Relaxed structures from a DFT study of Ge on Al's site at the 1/2⟨110⟩ edge dislocation in Al (Fm-3m)

They can include metastable forms and reference structures, such as a clean host or a free molecule. Learned potentials proposed many of the starting structures, and made any amorphous part.

The defect in the dipole's cell (Al743Ge), relaxed in PBEsol with the first 504 atoms held:
744
Lattice="44.2214 0 0 0.0733 27.8419 2.4589 0 0 9.8355" pbc="T T T"
Al 5.705 1.381 0.748
Al 17.616 1.38 0.744
Al 8.663 1.494 0.717
Al 11.652 1.538 0.703
Al 14.649 1.497 0.713
Al 29.39 0.795 0.841
Al 26.454 0.918 0.82
Al 23.516 1.069 0.798
Al 44.054 1.094 0.795
Al 2.763 1.239 0.775
Al 20.571 1.227 0.774
Al 29.549 7.71 0.784
Al 32.38 7.662 0.786
Al 35.214 7.672 0.785
Al 38.047 7.735 0.78
Al 26.724 7.805 0.781
Al 40.875 7.838 0.775
Al 23.913 7.932 0.781
Al 43.688 7.966 0.775
Al 2.254 8.104 0.787
Al 21.132 8.079 0.795
Al 18.395 8.247 0.841
Al 4.997 8.258 0.827
Al 7.69 8.405 0.917
Al 15.707 8.394 0.939
Al 10.361 8.413 1.019
Al 13.035 8.398 1.031
Al 7.086 3.719 1.524
Al 16.238 3.718 1.517
Al 10.112 3.793 1.476
Al 13.195 3.79 1.47
Al 33.798 3.027 1.644
Al 27.994 3.139 1.628
Al 30.898 3.052 1.641
Al 36.697 3.073 1.636
Al 39.597 3.172 1.621
Al 25.085 3.265 1.61
Al 42.499 3.298 1.605
Al 1.188 3.435 1.587
Al 22.164 3.411 1.589
Al 4.118 3.578 1.564
Al 19.221 3.568 1.561
Al 30.992 10.008 1.591
Al 28.193 10.083 1.593
Al 25.406 10.202 1.598
Al 0.751 10.38 1.605
Al 22.637 10.352 1.61
Al 3.505 10.539 1.625
Al 19.889 10.521 1.634
Al 25.61 17.272 1.602
Al 22.864 17.443 1.628
Al 20.097 17.596 1.641
Al 6.101 17.719 1.649
Al 17.312 17.719 1.646
Al 8.904 17.8 1.65
Al 11.71 17.828 1.65
Al 14.514 17.8 1.649
Al 6.241 10.697 1.658
Al 17.155 10.689 1.668
Al 8.977 10.79 1.696
Al 11.7 10.8 1.716
Al 14.421 10.78 1.704
Al 11.655 6.036 2.095
Al 8.524 6.027 2.199
Al 14.783 6.018 2.173
Al 5.454 5.922 2.335
Al 17.883 5.912 2.322
Al 32.364 5.342 2.441
Al 29.497 5.393 2.436
Al 35.23 5.352 2.439
Al 38.097 5.42 2.431
Al 26.625 5.492 2.425
Al 40.967 5.527 2.42
Al 23.745 5.62 2.411
Al 43.842 5.652 2.407
Al 2.512 5.784 2.388
Al 20.845 5.761 2.386
Al 26.855 12.482 2.41
Al 24.095 12.63 2.425
Al 21.346 12.799 2.448
Al 24.37 19.717 2.442
Al 22.008 26.727 2.445
Al 4.394 26.88 2.424
Al 19.069 26.879 2.423
Al 7.321 27.003 2.404
Al 16.133 27.007 2.401
Al 4.802 12.976 2.467
Al 18.598 12.964 2.473
Al 7.563 13.094 2.491
Al 10.326 13.146 2.512
Al 13.083 13.143 2.515
Al 15.841 13.085 2.497
Al 21.592 19.866 2.459
Al 18.784 19.995 2.46
Al 7.463 20.091 2.46
Al 10.297 20.148 2.455
Al 13.13 20.15 2.454
Al 15.961 20.096 2.456
Al 27.911 26.417 2.5
Al 24.955 26.569 2.469
Al 22.045 1.147 3.245
Al 1.297 1.166 3.244
Al 4.233 1.311 3.221
Al 19.095 1.305 3.219
Al 7.181 1.444 3.191
Al 16.135 1.446 3.186
Al 10.153 1.526 3.166
Al 13.155 1.528 3.164
Al 30.964 7.679 3.245
Al 33.797 7.66 3.245
Al 36.631 7.697 3.241
Al 28.135 7.753 3.241
Al 39.463 7.782 3.236
Al 25.316 7.866 3.239
Al 42.284 7.9 3.233
Al 0.865 8.034 3.237
Al 22.517 8.003 3.244
Al 25.527 14.91 3.235
Al 30.859 0.752 3.307
Al 27.922 0.852 3.29
Al 24.986 0.992 3.268
Al 3.632 8.179 3.261
Al 19.757 8.16 3.271
Al 6.349 8.34 3.325
Al 17.047 8.333 3.343
Al 22.78 15.08 3.26
Al 20.027 15.244 3.281
Al 6.145 15.385 3.292
Al 17.263 15.379 3.293
Al 8.927 15.467 3.3
Al 11.709 15.494 3.305
Al 14.488 15.464 3.302
Al 26.151 21.96 3.344
Al 23.22 22.108 3.301
Al 20.329 22.245 3.282
Al 5.983 22.359 3.272
Al 8.851 22.444 3.263
Al 14.583 22.448 3.261
Al 17.453 22.364 3.269
Al 11.717 22.477 3.258
Al 9.027 8.428 3.433
Al 11.697 8.394 3.499
Al 14.37 8.41 3.452
Al 11.652 3.796 3.923
Al 2.65 3.506 4.036
Al 20.697 3.488 4.035
Al 17.735 3.647 4
Al 5.596 3.651 4.005
Al 8.59 3.769 3.958
Al 14.726 3.768 3.95
Al 32.348 3.03 4.102
Al 35.247 3.042 4.1
Al 29.447 3.089 4.094
Al 38.147 3.118 4.088
Al 26.541 3.199 4.078
Al 41.047 3.233 4.072
Al 23.627 3.337 4.059
Al 43.952 3.366 4.055
Al 29.592 10.04 4.051
Al 26.798 10.138 4.054
Al 24.019 10.274 4.062
Al 21.261 10.434 4.079
Al 2.13 10.458 4.072
Al 4.874 10.62 4.099
Al 18.521 10.609 4.109
Al 15.787 10.747 4.146
Al 7.609 10.757 4.136
Al 24.239 17.359 4.075
Al 21.483 17.522 4.095
Al 18.706 17.662 4.103
Al 7.502 17.765 4.108
Al 10.307 17.821 4.109
Al 13.113 17.821 4.108
Al 15.914 17.766 4.107
Al 24.828 24.307 4.126
Al 21.895 24.46 4.102
Al 4.472 24.598 4.084
Al 18.979 24.6 4.082
Al 7.372 24.71 4.068
Al 16.072 24.715 4.065
Al 10.271 24.779 4.057
Al 13.17 24.782 4.056
Al 10.341 10.801 4.169
Al 13.059 10.794 4.173
Al 10.096 6.039 4.586
Al 13.213 6.032 4.57
Al 6.968 5.985 4.738
Al 16.353 5.978 4.715
Al 19.376 5.836 4.822
Al 3.973 5.853 4.828
Al 11.724 27.094 4.846
Al 33.797 5.339 4.899
Al 28.062 5.438 4.89
Al 30.931 5.361 4.898
Al 36.663 5.38 4.894
Al 39.532 5.47 4.885
Al 25.187 5.554 4.878
Al 42.403 5.588 4.873
Al 1.063 5.718 4.858
Al 22.299 5.689 4.859
Al 28.239 12.423 4.863
Al 25.473 12.552 4.875
Al 22.72 12.714 4.894
Al 3.424 12.899 4.914
Al 19.973 12.884 4.919
Al 6.181 13.042 4.938
Al 17.221 13.032 4.944
Al 25.742 19.634 4.881
Al 22.986 19.793 4.912
Al 20.191 19.933 4.919
Al 6.047 20.046 4.921
Al 17.374 20.05 4.917
Al 8.88 20.126 4.916
Al 14.546 20.129 4.914
Al 11.713 20.156 4.913
Al 26.432 26.49 4.943
Al 23.481 26.648 4.915
Al 2.931 26.811 4.892
Al 20.538 26.804 4.893
Al 5.857 26.946 4.872
Al 17.601 26.947 4.871
Al 8.787 27.05 4.854
Al 14.664 27.054 4.852
Al 8.945 13.128 4.961
Al 14.462 13.121 4.967
Al 11.705 13.151 4.976
Al 8.663 1.494 5.635
Al 11.652 1.538 5.621
Al 14.649 1.497 5.631
Al 26.454 0.919 5.738
Al 23.516 1.069 5.716
Al 44.054 1.094 5.713
Al 2.763 1.239 5.692
Al 20.571 1.227 5.692
Al 5.705 1.381 5.666
Al 17.616 1.38 5.662
Al 29.549 7.71 5.702
Al 32.38 7.662 5.704
Al 35.214 7.672 5.702
Al 38.047 7.735 5.698
Al 26.724 7.805 5.698
Al 40.875 7.838 5.693
Al 23.913 7.932 5.698
Al 43.688 7.966 5.693
Al 2.254 8.104 5.704
Al 21.132 8.079 5.712
Al 4.997 8.258 5.745
Al 26.903 14.833 5.681
Al 24.154 14.994 5.707
Al 21.405 15.164 5.73
Al 4.758 15.325 5.746
Al 18.647 15.317 5.747
Al 21.772 22.178 5.749
Al 18.89 22.308 5.734
Al 7.418 22.407 5.726
Al 16.018 22.412 5.723
Al 10.284 22.468 5.719
Al 13.15 22.47 5.718
Al 29.39 0.795 5.759
Al 18.395 8.247 5.759
Al 7.69 8.405 5.835
Al 7.536 15.433 5.756
Al 15.876 15.428 5.757
Al 10.318 15.488 5.762
Al 13.099 15.486 5.763
Al 24.678 22.036 5.776
Al 10.361 8.413 5.937
Al 13.035 8.397 5.948
Al 15.707 8.394 5.856
Al 7.086 3.719 6.442
Al 16.238 3.718 6.435
Al 10.112 3.792 6.393
Al 13.195 3.789 6.388
Al 27.994 3.139 6.546
Al 39.597 3.172 6.539
Al 25.085 3.265 6.528
Al 42.499 3.298 6.522
Al 1.188 3.435 6.505
Al 22.164 3.411 6.507
Al 4.118 3.578 6.481
Al 19.221 3.568 6.479
Al 30.992 10.008 6.509
Al 28.193 10.083 6.511
Al 25.406 10.202 6.516
Al 0.751 10.38 6.522
Al 22.637 10.352 6.528
Al 3.505 10.539 6.543
Al 25.61 17.272 6.52
Al 22.864 17.443 6.545
Al 20.435 24.532 6.55
Al 5.922 24.658 6.534
Al 17.525 24.662 6.532
Al 8.822 24.752 6.52
Al 11.72 24.79 6.514
Al 14.621 24.756 6.518
Al 33.798 3.027 6.561
Al 30.898 3.052 6.558
Al 36.697 3.073 6.554
Al 19.889 10.521 6.552
Al 6.241 10.697 6.576
Al 17.155 10.689 6.586
Al 8.977 10.79 6.614
Al 11.7 10.8 6.634
Al 14.421 10.78 6.622
Al 20.097 17.596 6.559
Al 6.101 17.719 6.567
Al 17.312 17.719 6.564
Al 8.904 17.8 6.567
Al 11.71 17.828 6.567
Al 14.514 17.8 6.566
Al 26.307 24.227 6.601
Al 23.359 24.385 6.572
Al 11.655 6.036 7.013
Al 8.525 6.027 7.116
Al 14.782 6.018 7.09
Al 17.883 5.912 7.24
Al 38.097 5.42 7.349
Al 26.625 5.492 7.343
Al 40.967 5.527 7.338
Al 23.745 5.62 7.328
Al 43.842 5.652 7.325
Al 2.512 5.784 7.306
Al 20.845 5.761 7.304
Al 5.454 5.922 7.253
Al 26.855 12.481 7.327
Al 24.095 12.63 7.343
Al 4.394 26.88 7.342
Al 19.069 26.879 7.341
Al 7.321 27.003 7.321
Al 16.133 27.007 7.319
Al 10.255 27.081 7.307
Al 13.195 27.084 7.307
Al 32.364 5.342 7.358
Al 29.497 5.393 7.354
Al 35.23 5.352 7.356
Al 21.346 12.799 7.365
Al 4.802 12.976 7.385
Al 18.598 12.964 7.391
Al 7.563 13.094 7.408
Al 10.326 13.146 7.43
Al 13.083 13.143 7.433
Al 15.841 13.085 7.415
Al 24.37 19.717 7.36
Al 21.592 19.866 7.376
Al 18.784 19.995 7.377
Al 7.463 20.091 7.377
Al 10.297 20.148 7.373
Al 13.13 20.15 7.372
Al 15.961 20.096 7.374
Al 27.911 26.417 7.418
Al 24.955 26.569 7.387
Al 22.008 26.727 7.363
Al 4.233 1.311 8.139
Al 19.095 1.305 8.136
Al 7.181 1.444 8.108
Al 16.135 1.446 8.104
Al 10.153 1.526 8.083
Al 13.154 1.528 8.081
Al 30.859 0.752 8.224
Al 27.922 0.852 8.207
Al 24.986 0.992 8.185
Al 22.045 1.147 8.163
Al 1.297 1.166 8.161
Al 30.964 7.68 8.162
Al 33.797 7.66 8.162
Al 36.631 7.697 8.159
Al 28.135 7.753 8.158
Al 39.463 7.782 8.153
Al 25.316 7.866 8.156
Al 42.284 7.9 8.15
Al 0.865 8.034 8.155
Al 22.518 8.003 8.161
Al 3.632 8.179 8.178
Al 19.757 8.159 8.188
Al 6.349 8.34 8.242
Al 25.527 14.91 8.153
Al 22.78 15.08 8.178
Al 20.027 15.244 8.198
Al 6.145 15.385 8.21
Al 17.263 15.379 8.211
Al 8.927 15.467 8.218
Al 11.709 15.494 8.223
Al 14.488 15.464 8.22
Al 23.22 22.108 8.219
Al 20.329 22.245 8.2
Al 5.983 22.359 8.19
Al 8.851 22.444 8.18
Al 14.583 22.448 8.178
Al 17.453 22.364 8.187
Al 11.717 22.477 8.176
Al 17.047 8.334 8.26
Al 26.151 21.96 8.262
Al 9.026 8.428 8.35
Al 11.697 8.394 8.416
Al 14.37 8.41 8.369
Al 11.652 3.796 8.841
Al 17.735 3.647 8.917
Al 5.597 3.651 8.922
Al 8.59 3.769 8.875
Al 14.726 3.768 8.867
Al 32.348 3.03 9.02
Al 35.247 3.042 9.017
Al 29.447 3.089 9.011
Al 38.147 3.118 9.005
Al 26.541 3.199 8.996
Al 41.047 3.233 8.989
Al 23.627 3.337 8.976
Al 43.952 3.366 8.972
Al 2.649 3.506 8.953
Al 20.697 3.488 8.953
Al 29.592 10.04 8.968
Al 26.798 10.138 8.971
Al 24.019 10.274 8.979
Al 21.261 10.434 8.996
Al 2.13 10.458 8.99
Al 4.874 10.62 9.017
Al 18.522 10.609 9.026
Al 24.239 17.359 8.993
Al 21.483 17.522 9.012
Al 18.706 17.662 9.021
Al 7.502 17.765 9.025
Al 10.307 17.821 9.026
Al 13.113 17.821 9.025
Al 15.914 17.766 9.024
Al 24.828 24.307 9.044
Al 21.895 24.46 9.019
Al 4.472 24.598 9.001
Al 18.979 24.6 8.999
Al 7.372 24.71 8.985
Al 16.072 24.715 8.983
Al 10.271 24.779 8.975
Al 13.17 24.782 8.974
Al 15.787 10.747 9.063
Al 7.609 10.757 9.053
Al 10.341 10.801 9.086
Al 13.059 10.794 9.09
Al 10.095 6.039 9.503
Al 13.213 6.032 9.488
Al 16.352 5.978 9.631
Al 19.376 5.836 9.739
Al 3.973 5.853 9.745
Al 6.968 5.985 9.654
Al 33.797 5.339 9.816
Al 28.062 5.438 9.807
Al 30.931 5.361 9.815
Al 36.663 5.38 9.811
Al 39.532 5.47 9.802
Al 25.187 5.554 9.795
Al 42.403 5.588 9.79
Al 1.063 5.718 9.775
Al 22.299 5.689 9.777
Al 28.239 12.423 9.78
Al 25.473 12.552 9.792
Al 22.72 12.714 9.812
Al 3.424 12.899 9.832
Al 19.973 12.884 9.837
Al 25.742 19.634 9.798
Al 22.986 19.793 9.829
Al 20.191 19.933 9.836
Al 6.047 20.046 9.838
Al 17.374 20.05 9.834
Al 8.88 20.126 9.833
Al 14.546 20.129 9.831
Al 11.713 20.156 9.83
Al 23.481 26.648 9.833
Al 2.931 26.811 9.81
Al 20.538 26.804 9.81
Al 5.857 26.946 9.79
Al 17.601 26.948 9.788
Al 8.787 27.05 9.771
Al 11.724 27.094 9.764
Al 14.664 27.054 9.77
Al 6.181 13.042 9.855
Al 17.221 13.032 9.861
Al 8.945 13.128 9.878
Al 14.462 13.122 9.884
Al 11.705 13.151 9.893
Al 26.432 26.49 9.86
Al 26.903 14.833 10.599
Al 24.154 14.994 10.624
Al 21.405 15.164 10.648
Al 7.418 22.407 10.643
Al 16.018 22.412 10.64
Al 10.284 22.468 10.636
Al 13.15 22.47 10.635
Al 4.758 15.325 10.664
Al 18.647 15.317 10.664
Al 7.536 15.433 10.673
Al 15.876 15.428 10.674
Al 10.318 15.488 10.68
Al 13.099 15.486 10.681
Al 24.677 22.036 10.693
Al 21.772 22.178 10.667
Al 18.89 22.308 10.651
Al 17.525 24.662 11.449
Al 8.822 24.751 11.437
Al 11.72 24.79 11.431
Al 14.621 24.756 11.435
Al 26.307 24.227 11.519
Al 23.359 24.385 11.489
Al 20.435 24.532 11.468
Al 5.922 24.658 11.452
Al 10.255 27.081 12.225
Al 13.195 27.084 12.224
Al 35.269 0.742 0.848
Al 38.201 0.827 0.834
Al 41.127 0.951 0.815
Al 32.328 0.73 0.852
Al 31.08 17.031 1.53
Al 33.802 17.022 1.521
Al 36.524 17.018 1.545
Al 33.796 9.986 1.591
Al 36.601 10.022 1.591
Al 39.406 10.107 1.592
Al 42.199 10.232 1.595
Al 28.346 17.111 1.566
Al 39.261 17.11 1.59
Al 41.996 17.295 1.619
Al 0.531 17.453 1.638
Al 3.307 17.599 1.646
Al 32.463 19.421 2.199
Al 35.146 19.417 2.212
Al 29.789 19.413 2.286
Ge 37.814 19.431 2.334
Al 32.406 12.328 2.394
Al 35.186 12.331 2.397
Al 29.628 12.377 2.399
Al 37.968 12.385 2.405
Al 40.746 12.503 2.414
Al 43.511 12.656 2.426
Al 2.047 12.818 2.445
Al 27.101 19.546 2.39
Al 40.505 19.57 2.427
Al 1.467 26.739 2.443
Al 43.251 19.728 2.458
Al 1.819 19.867 2.466
Al 4.634 19.992 2.464
Al 30.877 26.311 2.529
Al 33.874 26.283 2.536
Al 36.863 26.333 2.519
Al 39.815 26.449 2.488
Al 42.757 26.593 2.464
Al 31.043 14.689 3.187
Al 33.8 14.669 3.18
Al 36.558 14.686 3.201
Al 28.282 14.769 3.21
Al 39.321 14.775 3.226
Al 42.076 14.934 3.246
Al 33.8 0.725 3.311
Al 36.736 0.777 3.302
Al 39.664 0.885 3.284
Al 42.59 1.022 3.264
Al 0.611 15.098 3.267
Al 3.373 15.254 3.282
Al 41.539 21.976 3.331
Al 0.229 22.114 3.3
Al 3.111 22.243 3.284
Al 38.559 21.844 3.412
Al 29.192 21.825 3.46
Al 32.325 21.785 3.589
Al 35.416 21.79 3.571
Al 32.394 9.991 4.049
Al 35.199 9.999 4.05
Al 32.447 17.025 3.978
Al 35.17 17.025 3.986
Al 29.716 17.059 4.005
Al 37.898 17.052 4.039
Al 26.979 17.185 4.043
Al 38.004 10.058 4.051
Al 40.804 10.166 4.052
Al 43.588 10.304 4.058
Al 40.625 17.211 4.065
Al 43.371 17.376 4.089
Al 1.916 17.529 4.102
Al 4.702 17.663 4.107
Al 42.87 24.325 4.121
Al 1.566 24.466 4.102
Al 30.808 24.042 4.212
Al 33.875 24.029 4.234
Al 27.794 24.149 4.163
Al 36.936 24.058 4.193
Al 39.924 24.183 4.152
Al 33.808 19.428 4.646
Al 31.127 19.407 4.692
Al 36.482 19.393 4.735
Al 28.449 19.463 4.801
Al 31.016 12.346 4.854
Al 33.796 12.323 4.853
Al 36.577 12.355 4.861
Al 39.358 12.44 4.869
Al 42.129 12.577 4.878
Al 0.669 12.737 4.893
Al 39.165 19.48 4.869
Al 41.876 19.655 4.904
Al 0.422 19.799 4.924
Al 3.225 19.932 4.925
Al 41.288 26.521 4.935
Al 44.223 26.666 4.912
Al 32.372 26.288 4.995
Al 35.375 26.299 4.989
Al 29.39 26.356 4.975
Al 38.341 26.386 4.966
Al 32.422 14.672 5.638
Al 35.178 14.675 5.646
Al 41.126 0.951 5.732
Al 29.662 14.72 5.656
Al 37.94 14.728 5.675
Al 40.7 14.853 5.696
Al 43.454 15.016 5.716
Al 1.991 15.178 5.734
Al 4.548 22.304 5.737
Al 32.329 0.728 5.769
Al 35.269 0.741 5.767
Al 38.201 0.825 5.752
Al 27.651 21.884 5.848
Al 40.066 21.911 5.819
Al 43.004 22.048 5.77
Al 1.673 22.18 5.751
Al 37.014 21.797 5.941
Al 30.765 21.792 5.999
Al 33.874 21.781 6.059
Al 31.081 17.031 6.447
Al 33.802 17.019 6.437
Al 33.797 9.988 6.508
Al 36.602 10.022 6.509
Al 39.405 10.108 6.51
Al 42.198 10.233 6.513
Al 36.526 17.031 6.473
Al 28.345 17.11 6.483
Al 39.261 17.127 6.516
Al 41.998 17.294 6.537
Al 0.532 17.454 6.556
Al 3.307 17.599 6.564
Al 29.294 24.082 6.646
Al 38.438 24.111 6.629
Al 41.401 24.254 6.595
Al 0.109 24.397 6.57
Al 3.02 24.534 6.551
Al 32.338 24.028 6.689
Al 35.419 24.029 6.672
Al 32.458 19.419 7.116
Al 35.132 19.407 7.135
Al 29.786 19.413 7.203
Al 37.807 19.421 7.248
Al 32.406 12.327 7.311
Al 35.186 12.332 7.313
Al 29.628 12.377 7.317
Al 37.968 12.389 7.323
Al 40.745 12.505 7.331
Al 43.511 12.656 7.344
Al 27.101 19.546 7.307
Al 40.506 19.575 7.343
Al 2.047 12.818 7.362
Al 43.252 19.727 7.377
Al 1.819 19.867 7.385
Al 4.634 19.992 7.383
Al 30.876 26.311 7.447
Al 36.862 26.333 7.438
Al 39.816 26.449 7.408
Al 42.757 26.593 7.382
Al 1.467 26.739 7.361
Al 33.877 26.281 7.452
Al 31.041 14.688 8.104
Al 33.798 14.664 8.098
Al 36.557 14.692 8.118
Al 28.281 14.768 8.127
Al 39.321 14.784 8.146
Al 33.8 0.725 8.229
Al 36.736 0.777 8.219
Al 39.664 0.885 8.201
Al 42.59 1.021 8.181
Al 42.077 14.933 8.165
Al 0.611 15.097 8.184
Al 3.373 15.255 8.199
Al 41.544 21.979 8.247
Al 0.23 22.114 8.218
Al 3.111 22.243 8.202
Al 38.549 21.842 8.335
Al 29.193 21.825 8.379
Al 32.324 21.784 8.509
Al 35.433 21.788 8.47
Al 32.44 17.019 8.898
Al 35.157 17.013 8.907
Al 29.712 17.058 8.922
Al 32.394 9.991 8.967
Al 35.199 9.997 8.967
Al 38.005 10.059 8.967
Al 40.804 10.165 8.969
Al 43.588 10.305 8.975
Al 37.892 17.072 8.954
Al 26.978 17.185 8.962
Al 40.627 17.212 8.985
Al 43.373 17.375 9.007
Al 1.917 17.529 9.019
Al 4.702 17.663 9.025
Al 42.868 24.326 9.04
Al 1.565 24.466 9.02
Al 30.807 24.042 9.131
Al 33.879 24.027 9.147
Al 27.794 24.149 9.081
Al 36.933 24.061 9.111
Al 39.921 24.178 9.069
Al 31.121 19.406 9.609
Al 33.793 19.42 9.573
Al 36.455 19.397 9.62
Al 28.447 19.463 9.72
Al 31.016 12.345 9.773
Al 33.796 12.321 9.77
Al 36.576 12.352 9.776
Al 39.359 12.44 9.785
Al 42.13 12.576 9.795
Al 0.669 12.737 9.812
Al 39.142 19.493 9.755
Al 41.866 19.651 9.826
Al 0.418 19.799 9.841
Al 3.224 19.932 9.844
Al 44.223 26.666 9.83
Al 32.373 26.287 9.911
Al 35.373 26.299 9.907
Al 29.39 26.356 9.893
Al 38.341 26.384 9.883
Al 41.287 26.519 9.853
Al 29.661 14.72 10.574
Al 32.42 14.672 10.558
Al 35.176 14.67 10.564
Al 37.939 14.72 10.589
Al 40.702 14.85 10.612
Al 43.456 15.015 10.635
Al 1.992 15.178 10.652
Al 40.069 21.908 10.734
Al 43.003 22.046 10.689
Al 1.673 22.179 10.668
Al 4.548 22.304 10.655
Al 27.65 21.884 10.766
Al 30.767 21.792 10.918
Al 36.988 21.803 10.859
Al 33.879 21.784 10.97
Al 38.433 24.102 11.547
Al 41.399 24.252 11.512
Al 0.109 24.396 11.488
Al 3.02 24.534 11.469
Al 32.34 24.028 11.605
Al 35.411 24.035 11.595
Al 29.294 24.082 11.563
